Relaxed structures from a DFT study of an N vacancy near the interface of Al2O3 on GaN(0001)

They can include metastable forms and reference structures, such as a clean host or a free molecule. Learned potentials proposed many of the starting structures, and made any amorphous part.

A periodic cell (Al52Ga75H4N74O79, charge -1), relaxed in HSE06:
284
Lattice="11.4785 0 0 -0.4415 11.47 0 -0.3313 -0.3754 23.6772" pbc="T T T"
N 7.856 5.494 0.035
N 0.79 10.084 0.035
N 8.733 2.447 0.11
N 2.524 3.999 0.075
N 10.949 4.779 0.108
N 6.533 0.164 0.237
N 0.331 1.677 0.184
N 4.746 6.263 0.157
N 1.679 7.057 0.246
N 6.958 8.551 0.151
N 3.901 9.361 0.183
N 10.041 7.829 0.286
N 9.15 10.882 0.281
Ga 5.155 1.478 0.674
Ga 2.152 2.185 0.694
Ga 7.352 3.734 0.673
Ga 4.31 4.468 0.744
Ga 2.541 10.62 0.744
Ga 10.47 3.001 0.758
Ga 1.217 5.236 0.791
Ga 9.572 5.999 0.792
Ga 6.55 6.746 0.771
Ga 3.477 7.568 0.812
Ga 0.338 8.352 0.83
Ga 5.662 9.82 0.834
Ga 10.96 11.329 0.8
Ga 8.294 0.722 0.854
Ga 8.679 9.076 0.886
N 5.179 1.435 2.661
N 2.105 2.184 2.657
N 10.49 2.955 2.704
N 7.388 3.723 2.67
N 4.305 4.486 2.699
N 1.216 5.249 2.729
N 9.597 6.011 2.738
N 6.519 6.781 2.729
N 3.429 7.553 2.744
N 2.535 10.608 2.706
N 10.946 11.359 2.739
N 8.278 0.678 2.777
N 0.345 8.322 2.759
N 8.713 9.08 2.807
N 5.639 9.842 2.768
Ga 3.426 0.923 3.342
Ga 5.631 3.209 3.334
Ga 2.547 3.959 3.336
Ga 6.497 0.173 3.375
Ga 0.345 1.685 3.351
Ga 8.715 2.474 3.367
Ga 10.92 4.736 3.363
Ga 7.828 5.494 3.364
Ga 4.751 6.268 3.364
Ga 1.664 7.033 3.382
Ga 10.052 7.793 3.393
Ga 6.949 8.557 3.419
Ga 3.859 9.34 3.383
Ga 0.79 10.098 3.409
Ga 9.171 10.87 3.405
N 6.502 0.163 5.321
N 3.418 0.916 5.295
N 0.336 1.673 5.302
N 8.718 2.452 5.317
N 5.631 3.216 5.291
N 2.545 3.95 5.276
N 10.898 4.725 5.299
N 7.826 5.513 5.314
N 4.737 6.284 5.313
N 1.648 7.015 5.317
N 10.058 7.794 5.338
N 3.853 9.328 5.331
N 0.779 10.082 5.348
N 9.174 10.862 5.349
N 6.959 8.572 5.36
Ga 4.3 4.494 5.929
Ga 1.2 5.211 5.909
Ga 8.275 0.663 5.965
Ga 5.176 1.439 5.953
Ga 2.095 2.182 5.961
Ga 10.491 2.941 5.964
Ga 7.394 3.73 5.955
Ga 9.594 6.016 5.967
Ga 6.501 6.783 5.976
Ga 3.394 7.542 5.984
Ga 0.346 8.288 6.006
Ga 8.743 9.069 5.995
Ga 5.619 9.848 5.976
Ga 2.54 10.611 5.983
Ga 10.943 11.366 5.993
N 1.162 5.13 7.812
N -0.078 -0.12 7.941
N 8.278 0.648 7.912
N 5.169 1.453 7.896
N 2.087 2.167 7.914
N 10.486 2.908 7.915
N 7.4 3.742 7.9
N 4.294 4.519 7.869
N 9.585 6.022 7.913
N 6.494 6.808 7.921
N 3.348 7.546 7.933
N 8.771 9.064 7.945
N 5.615 9.859 7.919
N 2.536 10.619 7.923
N 0.369 8.269 7.953
Ga 8.711 2.438 8.535
Ga 5.616 3.248 8.507
Ga 2.546 3.955 8.509
Ga 10.869 4.711 8.532
Ga 6.976 8.605 8.537
Ga 6.495 0.19 8.556
Ga 3.415 0.924 8.583
Ga 0.339 1.652 8.617
Ga 7.82 5.538 8.57
Ga 4.703 6.318 8.551
Ga 1.595 6.866 8.641
Ga 10.104 7.772 8.633
Ga 3.836 9.331 8.57
Ga 0.798 10.055 8.611
Ga 9.191 10.864 8.579
N 5.615 3.316 10.43
N 6.49 0.274 10.498
N 3.398 0.993 10.536
N 8.715 2.468 10.468
N 2.572 4.009 10.467
N 10.818 4.731 10.496
N 7.784 5.584 10.53
N 4.643 6.423 10.48
N 7.024 8.676 10.466
N 3.876 9.445 10.499
N 9.224 10.893 10.525
N 0.338 1.659 10.616
N 10.219 7.77 10.592
N 0.831 10.09 10.558
Ga 1.191 5.378 10.756
Ga 7.384 3.758 11.047
Ga 5.154 1.566 11.15
Ga 10.459 2.949 11.112
Ga 4.327 4.615 11.067
Ga 6.441 6.907 11.095
Ga 8.848 9.096 11.096
Ga 5.659 9.94 11.061
Ga 8.283 0.683 11.161
Ga 2.105 2.281 11.188
Ga 2.557 10.687 11.2
Ga -0.058 -0.179 11.277
Ga 9.553 6.05 11.255
Ga 3.265 7.758 11.283
Ga 0.65 8.28 11.38
H 8.34 0.659 12.701
O 1.048 5.161 12.676
O 4.852 1.938 12.93
O 7.325 3.404 12.875
O 4.77 4.788 12.923
O 6.628 7.401 12.862
O 9.089 9.006 12.939
O 5.402 10.019 12.888
O 1.847 2.572 13.041
O 4 7.554 12.969
O 10.393 3.047 13.052
O 9.054 6.151 13.132
O -0.216 10.753 13.089
O 2.594 10.894 13.111
O 0.2 7.931 13.293
Al 5.608 3.322 13.731
Al 0.499 3.706 13.712
Al 8.189 7.692 13.67
Al 5.368 8.408 13.833
Al 8.738 2.926 13.864
Al 4.08 6.091 13.936
Al 0.862 6.421 13.886
Al 4.218 10.894 13.913
Al 10.59 9.266 14.056
Al 1.152 11.21 14.314
Al 2.786 2.487 14.562
O 8.644 1.357 14.746
O 2.445 6.19 14.725
O -0.271 5.259 14.766
Al 9.349 5.749 14.904
O 6.99 8.626 14.881
O 5.502 0.498 15.017
O 4.113 3.618 15.012
O 4.302 9.445 14.983
O 0.396 0.858 15.132
O 5.106 6.843 15.129
O 9.606 7.625 15.121
O 6.643 2.999 15.231
O 8.987 4.029 15.176
O 9.464 10.269 15.227
Al 10.138 0.531 15.35
O 2.984 0.844 15.26
O 0.741 9.734 15.273
O 1.296 3.239 15.356
Al 7.007 1.193 15.58
O 7.55 5.946 15.706
Al 7.99 9.645 15.953
Al 6.526 7.329 16.153
Al 7.476 4.226 16.294
Al 4.472 0.867 16.493
Al 2.444 6.488 16.478
O 7.254 11.101 16.538
Al 0.61 1.985 16.618
Al -0.118 5.017 16.567
Al 4.37 3.976 16.735
Al 4.08 9.166 16.659
O 10.324 1.421 16.847
O 2.587 8.222 16.826
O 0.789 6.425 16.897
Al 0.999 9.142 16.89
O 9.78 5.805 16.951
Al 9.631 7.589 17.012
O 7.993 8.292 17.111
O 6.143 1.439 17.201
O 3.824 2.393 17.307
O 5.94 4.518 17.394
O 3.26 5.233 17.418
O 5.341 8.083 17.371
O 10.798 8.869 17.434
O -0.045 3.538 17.519
O 3.959 10.766 17.454
O 8.518 3.814 17.773
Al 9.578 2.456 18.025
Al 7.147 0.366 18.06
O 1.49 1.397 18.106
O 1.56 9.864 18.486
Al 9.084 5.345 18.686
O 8.495 1.18 18.751
Al 3.321 2.341 18.993
O 9.706 7.199 18.994
Al 5.066 7.688 19.074
Al 10.277 9.3 19.102
Al 1.525 -0.007 19.201
Al 5.902 4.646 19.214
O 5.904 10.793 19.237
O 2.135 3.685 19.343
Al 4.08 10.659 19.346
O -0.634 11.016 19.302
Al 0.311 3.457 19.383
Al 2.928 5.33 19.361
O 4.652 6.02 19.436
O 3.737 8.818 19.427
O 8.686 10.112 19.366
O 10.561 2.186 19.513
O 10.707 4.942 19.484
O 1.673 6.649 19.468
O 3.386 0.614 19.597
Al 9.856 0.494 19.677
O 4.815 3.282 19.69
O 7.552 5.202 19.709
Al 1.934 8.452 19.654
Al -0.195 6.659 19.812
O 6.491 8.101 19.95
Al 7.109 9.691 19.865
O 0.106 8.501 20.081
O 1.572 -0.275 21.134
O 6.729 2.091 21.348
O 0.542 3.613 21.311
O 3.047 5.132 21.298
O 3.969 10.626 21.316
O 9.313 0.624 21.41
O 3.401 2.284 21.545
O 5.81 4.778 21.528
O 2.031 8.66 21.47
Al 5.241 2.945 21.565
O 8.959 3.85 21.587
O 10.782 6.321 21.558
O 7.236 9.76 21.635
Al 3.157 0.456 21.673
Al 7.607 5.13 21.65
O 8.018 6.922 21.728
O 4.823 7.647 21.743
O 10.025 9.262 21.746
Al 0.469 9.597 21.764
Al 8.341 2.129 21.902
Al 2.237 3.643 21.865
Al 10.607 4.516 21.894
Al 6.628 8.07 21.892
Al 4.478 5.898 21.972
Al 3.658 9.009 22.006
Al 9.627 7.525 22.14
Al 8.76 10.473 22.14
H -0.022 1.276 22.843
H 6.238 -0.246 22.896
H 1.341 6.711 22.906
N 3.09 0.505 23.647
N 5.256 2.861 23.647

A periodic cell (Al52Ga75H4N74O79, charge -2, net moment 1 μB), relaxed in HSE06:
284
Lattice="11.4785 0 0 -0.4415 11.47 0 -0.3313 -0.3754 23.6772" pbc="T T T"
N 2.52 4 0.048
N 7.848 5.489 0.032
N 0.786 10.082 0.036
N 8.729 2.447 0.113
N 10.942 4.776 0.104
N 6.952 8.55 0.147
N 6.528 0.165 0.231
N 0.325 1.679 0.182
N 4.739 6.26 0.163
N 1.672 7.057 0.244
N 3.894 9.357 0.171
N 10.029 7.828 0.295
N 9.142 10.888 0.278
Ga 5.146 1.476 0.67
Ga 2.147 2.192 0.685
Ga 7.343 3.732 0.675
Ga 4.3 4.462 0.737
Ga 2.536 10.619 0.738
Ga 10.466 3.002 0.763
Ga 1.214 5.232 0.78
Ga 9.565 5.995 0.792
Ga 6.546 6.745 0.77
Ga 3.469 7.568 0.811
Ga 0.33 8.35 0.83
Ga 5.654 9.82 0.824
Ga 10.956 11.33 0.797
Ga 8.287 0.723 0.856
Ga 8.671 9.081 0.886
N 5.172 1.437 2.657
N 2.099 2.191 2.651
N 10.486 2.959 2.706
N 7.38 3.724 2.668
N 4.297 4.483 2.692
N 1.213 5.25 2.719
N 9.592 6.008 2.736
N 6.518 6.781 2.723
N 3.426 7.556 2.739
N 2.529 10.614 2.697
N 10.941 11.363 2.733
N 8.274 0.683 2.777
N 0.339 8.323 2.756
N 8.708 9.084 2.803
N 5.636 9.846 2.756
Ga 3.416 0.928 3.341
Ga 5.624 3.212 3.336
Ga 2.54 3.964 3.343
Ga 6.492 0.176 3.373
Ga 0.342 1.688 3.355
Ga 8.71 2.478 3.371
Ga 10.92 4.74 3.369
Ga 7.823 5.494 3.368
Ga 4.749 6.265 3.356
Ga 1.66 7.034 3.38
Ga 10.045 7.794 3.391
Ga 6.943 8.559 3.415
Ga 3.856 9.348 3.372
Ga 0.785 10.1 3.404
Ga 9.167 10.873 3.405
N 6.501 0.171 5.315
N 3.408 0.925 5.293
N 0.333 1.677 5.304
N 8.715 2.461 5.318
N 5.624 3.221 5.29
N 2.537 3.962 5.283
N 10.903 4.732 5.303
N 7.821 5.511 5.314
N 4.743 6.279 5.296
N 1.649 7.023 5.307
N 10.049 7.794 5.33
N 3.853 9.347 5.309
N 0.773 10.087 5.337
N 9.172 10.865 5.343
N 6.953 8.573 5.351
Ga 5.167 1.444 5.949
Ga 4.293 4.5 5.941
Ga 1.199 5.232 5.937
Ga 8.278 0.668 5.963
Ga 2.088 2.195 5.975
Ga 10.49 2.948 5.972
Ga 7.386 3.733 5.966
Ga 9.59 6.015 5.973
Ga 6.498 6.785 5.981
Ga 3.409 7.552 5.958
Ga 0.34 8.291 6.002
Ga 8.737 9.072 5.993
Ga 5.616 9.853 5.971
Ga 2.532 10.614 5.98
Ga 10.941 11.366 5.999
N 1.162 5.175 7.839
N -0.082 -0.122 7.944
N 8.287 0.656 7.903
N 5.156 1.459 7.888
N 2.079 2.187 7.926
N 10.485 2.915 7.916
N 7.386 3.738 7.912
N 4.286 4.526 7.881
N 9.574 6.014 7.911
N 6.499 6.809 7.923
N 3.4 7.57 7.874
N 0.345 8.276 7.929
N 8.758 9.07 7.934
N 5.621 9.873 7.907
N 2.524 10.619 7.916
Ga 6.5 0.205 8.529
Ga 8.712 2.443 8.543
Ga 5.598 3.248 8.52
Ga 2.523 3.99 8.539
Ga 6.97 8.61 8.539
Ga 3.401 0.923 8.578
Ga 0.33 1.648 8.622
Ga 10.875 4.722 8.551
Ga 7.815 5.536 8.585
Ga 4.703 6.331 8.557
Ga 10.088 7.769 8.629
Ga 3.838 9.336 8.559
Ga 0.787 10.034 8.621
Ga 9.188 10.859 8.587
Ga 1.643 6.94 8.688
N 6.504 0.305 10.458
N 3.376 0.972 10.526
N 8.704 2.455 10.474
N 5.584 3.293 10.453
N 2.529 4.049 10.493
N 10.771 4.692 10.503
N 7.76 5.564 10.549
N 4.673 6.41 10.492
N 6.997 8.686 10.473
N 3.897 9.467 10.482
N 9.215 10.878 10.534
N 0.324 1.621 10.616
N 10.129 7.754 10.571
N 0.815 9.992 10.567
Ga 1.101 5.44 10.858
Ga 5.652 9.99 11.011
Ga 5.134 1.53 11.129
Ga 10.45 2.918 11.128
Ga 7.365 3.736 11.057
Ga 4.305 4.616 11.071
Ga 6.444 6.912 11.108
Ga 8.823 9.083 11.112
Ga 8.283 0.678 11.166
Ga 2.085 2.275 11.161
Ga 2.527 10.64 11.191
Ga 9.536 6.032 11.253
Ga 3.288 7.753 11.264
Ga -0.493 11.226 11.287
Ga 0.662 8.07 11.357
H 8.324 0.642 12.708
O 1.001 4.996 12.742
O 5.4 10.224 12.838
O 7.306 3.331 12.878
O 4.797 4.75 12.938
O 6.624 7.437 12.888
O 4.856 1.777 12.968
O 1.859 2.448 13.019
O 4.128 7.615 13.006
O 9.05 8.987 12.968
O 10.391 2.974 13.087
O -0.254 10.723 13.121
O 2.55 10.866 13.084
O 9.046 6.112 13.152
O 0.134 7.846 13.306
Al 5.605 3.238 13.747
Al 0.524 3.581 13.731
Al 8.191 7.647 13.701
Al 5.408 8.665 13.712
Al 8.731 2.903 13.888
Al 4.143 6.113 13.904
Al 0.858 6.351 13.854
Al 4.167 11.144 13.896
Al 10.581 9.21 14.069
Al 1.142 11.078 14.325
Al 2.828 2.368 14.51
O 2.474 6.154 14.589
O 8.689 1.34 14.784
O -0.239 5.248 14.846
Al 9.409 5.727 14.917
O 6.886 8.592 14.923
O 4.354 9.56 14.932
O 4.148 3.479 14.993
O 5.595 0.532 15.079
O 9.537 7.611 15.136
O 3.129 0.727 15.192
O 0.479 0.751 15.241
O 6.678 2.988 15.239
O 8.956 4.046 15.172
O 1.37 3.131 15.313
O 0.708 9.579 15.252
O 9.439 10.256 15.26
Al 10.197 0.513 15.385
O 4.838 6.544 15.473
Al 7.08 1.208 15.635
O 7.521 5.965 15.752
Al 7.948 9.628 15.962
Al 6.408 7.279 16.173
Al 7.462 4.239 16.293
Al 2.765 6.562 16.295
Al 4.552 0.901 16.521
Al 0.667 2.045 16.638
Al 0.036 5.227 16.623
Al 4.154 9.282 16.613
O 7.26 11.092 16.583
Al 4.352 3.984 16.693
O 0.95 6.734 16.685
O 10.364 1.578 16.801
O 2.76 8.264 16.766
Al 0.994 8.766 16.802
O 9.868 5.843 16.986
Al 9.546 7.596 17.029
O 7.948 8.312 17.147
O 6.207 1.486 17.258
O 3.839 2.39 17.308
O 5.924 4.489 17.396
O 3.182 5.195 17.385
O 5.363 8.171 17.388
O 10.764 8.808 17.432
O 0.192 3.707 17.512
O 4.027 10.819 17.496
O 8.532 3.85 17.769
Al 9.517 2.454 18.029
Al 7.148 0.349 18.096
O 1.537 1.418 18.125
O 1.533 9.76 18.434
Al 9.084 5.357 18.712
O 8.519 1.158 18.754
Al 3.305 2.318 18.984
O 9.652 7.168 19.044
Al 1.569 -0.068 19.125
Al 5.054 7.703 19.065
Al 10.318 9.337 19.064
Al 5.882 4.631 19.204
O -0.609 11.048 19.238
Al 2.906 5.341 19.316
O 5.935 10.775 19.281
Al 0.334 3.489 19.361
O 2.164 3.678 19.408
O 4.631 6.022 19.377
O 1.616 6.641 19.427
O 8.727 10.115 19.395
Al 4.111 10.65 19.38
O 10.574 2.221 19.454
O 10.695 4.943 19.521
O 3.735 8.82 19.476
O 3.39 0.582 19.597
Al 1.917 8.444 19.647
Al 9.896 0.511 19.681
O 4.821 3.257 19.697
O 7.532 5.182 19.714
Al -0.24 6.672 19.854
Al 7.15 9.649 19.852
O 6.487 8.079 19.952
O 0.076 8.505 20.097
O 1.573 -0.314 21.11
O 0.53 3.605 21.307
O 3.033 5.163 21.287
O 3.972 10.623 21.335
O 9.341 0.637 21.409
O 6.732 2.08 21.351
O 3.398 2.27 21.542
O 5.792 4.777 21.527
O 2.018 8.626 21.47
Al 5.237 2.933 21.555
O 8.95 3.844 21.585
Al 7.591 5.123 21.647
O 10.776 6.325 21.589
O 7.252 9.742 21.627
Al 3.142 0.444 21.666
O 8.011 6.913 21.733
O 4.822 7.635 21.745
Al 2.237 3.648 21.82
O 10.026 9.264 21.777
Al 0.464 9.581 21.769
Al 8.341 2.13 21.911
Al 10.6 4.511 21.887
Al 6.622 8.062 21.891
Al 4.465 5.893 21.984
Al 3.648 8.993 21.989
Al 8.763 10.477 22.136
Al 9.612 7.53 22.152
H -0.033 1.283 22.841
H 6.231 -0.241 22.89
H 1.337 6.714 22.904
N 3.079 0.504 23.641
N 5.251 2.857 23.642

A periodic cell (Al52Ga75H4N74O79, charge -3), relaxed in HSE06:
284
Lattice="11.4785 0 0 -0.4415 11.47 0 -0.3313 -0.3754 23.6772" pbc="T T T"
N 7.845 5.486 0.039
N 0.785 10.086 0.017
N 8.731 2.451 0.107
N 2.523 4.003 0.054
N 10.944 4.773 0.104
N 6.948 8.553 0.149
N 6.527 0.173 0.226
N 0.327 1.689 0.174
N 4.739 6.263 0.165
N 1.678 7.061 0.241
N 3.903 9.365 0.178
N 10.025 7.836 0.258
N 9.143 10.894 0.258
Ga 5.143 1.481 0.671
Ga 2.148 2.197 0.687
Ga 7.342 3.731 0.678
Ga 4.299 4.466 0.743
Ga 2.536 10.625 0.725
Ga 8.289 0.728 0.845
Ga 10.466 3.009 0.764
Ga 1.215 5.238 0.777
Ga 9.569 6.004 0.776
Ga 6.545 6.748 0.771
Ga 3.472 7.575 0.808
Ga 0.323 8.352 0.806
Ga 5.66 9.83 0.826
Ga 10.955 11.339 0.775
Ga 8.676 9.085 0.862
N 5.169 1.453 2.655
N 2.097 2.211 2.652
N 10.483 2.977 2.707
N 7.376 3.735 2.669
N 4.292 4.497 2.696
N 1.212 5.266 2.714
N 9.591 6.018 2.72
N 6.515 6.794 2.72
N 3.426 7.572 2.734
N 0.333 8.339 2.734
N 2.53 10.635 2.679
N 10.935 11.387 2.709
N 8.271 0.7 2.765
N 8.702 9.102 2.779
N 5.637 9.865 2.752
Ga 3.413 0.947 3.34
Ga 5.619 3.228 3.341
Ga 6.491 0.195 3.37
Ga 0.339 1.707 3.352
Ga 8.709 2.493 3.372
Ga 2.533 3.986 3.356
Ga 10.923 4.76 3.372
Ga 7.823 5.508 3.363
Ga 4.746 6.28 3.357
Ga 1.656 7.051 3.369
Ga 10.034 7.808 3.363
Ga 6.941 8.575 3.405
Ga 3.854 9.368 3.361
Ga 0.781 10.126 3.37
Ga 9.164 10.89 3.388
N 6.497 0.2 5.308
N 3.403 0.959 5.288
N 0.329 1.711 5.297
N 8.713 2.485 5.316
N 5.615 3.246 5.292
N 2.523 4 5.298
N 10.913 4.762 5.306
N 7.817 5.53 5.306
N 4.737 6.3 5.293
N 1.643 7.057 5.291
N 10.022 7.812 5.288
N 6.942 8.597 5.336
N 3.85 9.378 5.291
N 0.771 10.136 5.289
N 9.164 10.891 5.322
Ga 3.404 7.586 5.944
Ga 0.312 8.343 5.928
Ga 11.375 -0.074 5.981
Ga 8.273 0.692 5.964
Ga 5.163 1.469 5.954
Ga 2.082 2.227 5.983
Ga 10.488 2.981 5.976
Ga 7.379 3.754 5.966
Ga 4.283 4.526 5.952
Ga 1.197 5.283 5.98
Ga 9.588 6.036 5.965
Ga 6.495 6.81 5.973
Ga 8.727 9.098 5.973
Ga 5.611 9.882 5.966
Ga 2.526 10.642 5.963
N 3.406 7.613 7.849
N 0.275 8.377 7.808
N -0.099 -0.074 7.914
N 8.276 0.686 7.903
N 5.151 1.487 7.889
N 2.072 2.232 7.934
N 10.485 2.962 7.916
N 7.374 3.759 7.908
N 4.272 4.553 7.892
N 1.172 5.277 7.9
N 9.573 6.027 7.895
N 6.495 6.835 7.91
N 8.735 9.105 7.904
N 5.619 9.912 7.898
N 2.524 10.652 7.888
Ga 6.49 0.237 8.548
Ga 8.711 2.472 8.542
Ga 5.587 3.274 8.531
Ga 4.693 6.365 8.543
Ga 6.962 8.641 8.529
Ga 3.394 0.945 8.574
Ga 0.316 1.678 8.616
Ga 2.504 4.044 8.572
Ga 10.889 4.765 8.587
Ga 7.812 5.558 8.572
Ga 10.076 7.803 8.581
Ga 3.838 9.371 8.557
Ga 0.773 10.077 8.591
Ga 9.184 10.884 8.573
Ga 1.6 7.137 8.662
N 6.488 0.34 10.489
N 3.381 0.963 10.518
N 8.681 2.453 10.471
N 5.568 3.312 10.464
N 2.513 4.048 10.532
N 10.748 4.652 10.531
N 7.751 5.564 10.528
N 4.679 6.422 10.474
N 10.106 7.737 10.496
N 7.002 8.707 10.46
N 3.938 9.495 10.471
N 0.828 10.016 10.506
N 9.214 10.886 10.519
N 0.306 1.62 10.599
Ga 0.927 7.756 11.002
Ga 5.667 10.012 11.025
Ga 2.075 2.239 11.13
Ga 10.424 2.884 11.138
Ga 7.357 3.746 11.054
Ga 4.294 4.641 11.088
Ga 1.05 5.321 11.112
Ga 6.455 6.925 11.078
Ga 8.856 9.072 11.074
Ga 8.283 0.677 11.166
Ga 5.096 1.564 11.163
Ga 9.544 6.044 11.207
Ga 2.516 10.607 11.174
Ga 3.346 7.771 11.266
Ga -0.47 11.191 11.259
H 8.321 0.642 12.71
O 7.299 3.327 12.881
O 0.958 4.739 12.923
O 4.805 4.803 12.946
O 6.645 7.446 12.857
O 9.081 8.983 12.934
O 5.405 10.2 12.864
O 4.699 1.961 12.992
O 1.857 2.219 12.998
O 4.142 7.622 13.021
O 10.369 2.836 13.114
O 9.018 6.091 13.095
O -0.228 10.702 13.102
O 2.568 10.815 13.081
O 0.139 7.76 13.393
Al 8.211 7.655 13.656
Al 5.443 8.625 13.713
Al 0.555 3.262 13.753
Al 5.617 3.318 13.765
Al 8.708 2.857 13.911
Al 4.112 6.131 13.926
Al 0.825 6.25 13.852
Al 10.659 9.16 13.981
Al 4.139 11.002 13.962
Al 1.144 11.068 14.312
Al 3 2.29 14.376
O 2.456 6.132 14.622
O 8.676 1.298 14.805
Al 9.391 5.692 14.814
O 6.902 8.569 14.913
O 5.582 0.531 15.027
O 4.182 3.5 15.009
O -0.311 5.329 14.959
O 4.384 9.497 14.97
O 9.486 7.558 15.088
O 0.461 0.741 15.207
O 3.155 0.664 15.185
O 6.709 2.981 15.241
O 8.97 4.025 15.177
O 1.469 3.033 15.296
O 0.723 9.595 15.286
O 9.443 10.216 15.262
Al 10.194 0.474 15.391
O 4.882 6.537 15.455
Al 7.061 1.188 15.624
O 7.542 5.937 15.765
Al 7.934 9.628 15.947
Al 6.419 7.25 16.159
Al 7.488 4.227 16.324
Al 2.69 6.529 16.332
Al 4.545 0.874 16.51
Al 0.701 2.021 16.616
Al 4.157 9.232 16.647
O 7.228 11.071 16.576
Al 4.351 3.969 16.706
Al -0.044 5.266 16.697
O 10.384 1.565 16.794
O 0.935 6.726 16.795
O 2.757 8.232 16.785
Al 0.986 8.766 16.833
Al 9.541 7.637 16.879
O 7.962 8.317 17.145
O 6.192 1.464 17.24
O 9.846 5.936 17.188
O 3.838 2.367 17.306
O 5.931 4.466 17.41
O 3.194 5.184 17.41
O 5.386 8.137 17.398
O 0.172 3.704 17.514
O 10.75 8.753 17.482
O 4.034 10.794 17.49
O 8.559 3.867 17.801
Al 9.55 2.464 18.019
Al 7.151 0.346 18.089
O 1.531 1.385 18.124
O 1.557 9.748 18.436
O 8.529 1.161 18.723
Al 9.088 5.416 18.797
Al 3.298 2.296 18.977
Al 1.534 -0.103 19.127
Al 5.069 7.683 19.072
Al 10.24 9.199 19.146
Al 5.886 4.617 19.21
Al 2.92 5.319 19.33
O 5.925 10.794 19.286
O -0.63 10.964 19.258
Al 0.334 3.476 19.367
O 2.162 3.658 19.408
O 4.643 6.009 19.4
O 9.656 7.246 19.353
O 8.687 10.117 19.395
Al 4.108 10.649 19.372
O 10.59 2.194 19.453
O 1.651 6.628 19.474
O 3.759 8.815 19.47
O 3.396 0.575 19.601
O 10.711 4.947 19.579
Al 9.892 0.476 19.653
O 4.816 3.25 19.699
O 7.523 5.19 19.74
Al 1.949 8.438 19.657
Al -0.184 6.671 19.934
Al 7.119 9.661 19.869
O 6.492 8.078 19.962
O 0.145 8.511 20.139
O 1.579 -0.312 21.105
O 0.538 3.571 21.32
O 3.041 5.14 21.295
O 3.987 10.625 21.338
O 9.331 0.635 21.389
O 6.734 2.085 21.352
O 3.406 2.264 21.549
O 5.788 4.763 21.542
O 2.057 8.631 21.485
Al 5.233 2.929 21.559
O 8.955 3.845 21.589
O 7.234 9.745 21.64
Al 3.148 0.44 21.654
Al 7.583 5.113 21.671
O 10.845 6.31 21.661
O 10.015 9.263 21.736
Al 0.481 9.574 21.748
Al 2.241 3.631 21.83
O 7.997 6.895 21.755
O 4.828 7.628 21.751
Al 8.347 2.127 21.902
Al 10.615 4.501 21.885
Al 6.624 8.056 21.898
Al 4.465 5.887 21.986
Al 3.673 9 22.002
Al 9.616 7.516 22.093
Al 8.76 10.476 22.115
H -0.027 1.307 22.832
H 6.227 -0.234 22.885
H 1.339 6.711 22.902
N 3.078 0.509 23.636
N 5.25 2.859 23.647
